Relaxed structures from a DFT study of the aqueous cleavage of the Si-As bond of Si(OH)3-AsH2 (a cluster model of arsenic-doped silicon) by water; 3 further explicit waters

They can include metastable forms and fragments. Learned potentials proposed many of the starting structures.

The reactants' complex (1 As, 13 H, 7 O and 1 Si atoms, singlet), relaxed in B3LYP-D4 in a continuum of water:
22
pbc="F F F"
O 1.395 1.272 -0.756
Si 1.168 -0.254 -1.3
O 1.663 -0.137 -2.868
O -0.423 -0.692 -1.311
As 2.324 -1.797 0.079
O -1.318 -1.756 0.977
O -2.304 1.348 -0.945
O 0.777 1.622 1.833
O -1.851 0.849 1.694
H 1.194 1.434 0.208
H 1.562 -0.917 -3.434
H -0.762 -1.161 -0.495
H 3.687 -1.4 -0.478
H 2.146 -2.94 -0.915
H -1.543 -0.891 1.395
H -0.548 -2.083 1.469
H -1.634 0.681 -1.22
H -1.954 2.197 -1.255
H 1.25 0.964 2.366
H -0.174 1.356 1.882
H -2.112 1.138 0.781
H -2.543 1.169 2.292

The products' complex (1 As, 13 H, 7 O and 1 Si atoms, singlet), relaxed in B3LYP-D4 in a continuum of water:
22
pbc="F F F"
O 1.318 -2.093 1.276
Si 0.956 -0.52 1.476
O -0.675 -0.379 1.232
O 1.758 0.506 0.499
As -1.309 2.903 0.501
O 0.619 0.909 -1.92
O 1.418 -0.079 2.984
O -1.215 -1.12 -1.417
O 0.525 -3.228 -1.04
H 1.056 -2.542 0.426
H -1.024 0.537 1.195
H 1.373 0.684 -0.402
H -1.51 3.125 -0.993
H -2.199 4.069 0.906
H 0.161 1.764 -1.899
H -0.102 0.239 -1.888
H -0.025 3.719 0.554
H 1.172 -0.65 3.726
H -1.254 -0.905 -0.459
H -2.133 -1.185 -1.719
H 1.223 -3.2 -1.713
H -0.135 -2.553 -1.325

An intermediate (1 As, 13 H, 7 O and 1 Si atoms, singlet), relaxed in B3LYP-D4 in a continuum of water:
22
pbc="F F F"
O 1.128 -0.784 -0.115
Si 0.458 -0.164 1.297
O 0.004 1.492 0.079
O -1.216 -0.228 1.382
As 1.611 1.457 2.611
O 0.708 -0.476 -2.823
O 0.689 -1.512 2.327
O -1.465 1.063 -2.078
O -3.017 -0.718 -0.665
H 1.488 -1.676 0.008
H 0.8 1.92 -0.274
H -1.519 -0.868 2.045
H 2.375 2.103 1.461
H 2.758 0.515 2.961
H 1.438 0.035 -3.203
H 0.924 -0.559 -1.864
H -2.103 0.401 -1.72
H 1.584 -1.628 2.676
H -0.593 1.342 -0.723
H -0.765 0.525 -2.517
H -2.912 -1.643 -0.938
H -2.376 -0.597 0.074

An intermediate (1 As, 13 H, 7 O and 1 Si atoms, singlet), relaxed in B3LYP-D4 in a continuum of water:
22
pbc="F F F"
O 1.306 2.122 0.083
Si 1.233 1.049 1.294
O 2.187 1.54 2.526
O -0.335 0.886 1.763
As 0.221 0.683 -2.649
O -1.666 -1.394 -1.264
O -2.643 0.423 0.284
O 0.022 -2.554 0.307
O 1.733 -0.46 0.881
H 1.021 1.828 -0.832
H 2.12 2.451 2.852
H -0.518 0.391 2.578
H -0.45 1.379 -3.832
H 1.272 -0.001 -3.523
H -1.057 -0.776 -1.884
H -2.13 -0.723 -0.644
H -1.851 0.651 0.825
H -3.313 0.127 0.919
H -1.005 -1.904 -0.669
H 0.526 -3.268 -0.115
H 0.683 -1.852 0.515
H 2.646 -0.598 0.583

An intermediate (1 As, 13 H, 7 O and 1 Si atoms, singlet), relaxed in B3LYP-D4 in a continuum of water:
22
pbc="F F F"
O -2.734 -1.133 -1.222
Si -1.414 -0.955 -0.292
O -0.365 -2.05 -0.856
O -1.768 -1.028 1.276
As 2.569 -1.072 0.2
O 0.902 1.553 0.98
O -0.798 0.61 -0.565
O -0.37 1.426 -2.899
O -0.447 0.34 3.109
H -3.547 -0.661 -0.985
H 0.597 -1.948 -0.578
H -1.252 -0.542 1.987
H 3.419 -1.872 1.187
H 3.684 -1.003 -0.844
H 1.67 0.915 0.821
H 1.223 2.448 0.785
H -0.084 1.068 0.093
H -0.624 0.938 -1.546
H 0.232 0.834 -3.38
H -1.184 1.446 -3.429
H 0.124 0.891 2.532
H 0.167 -0.205 3.625
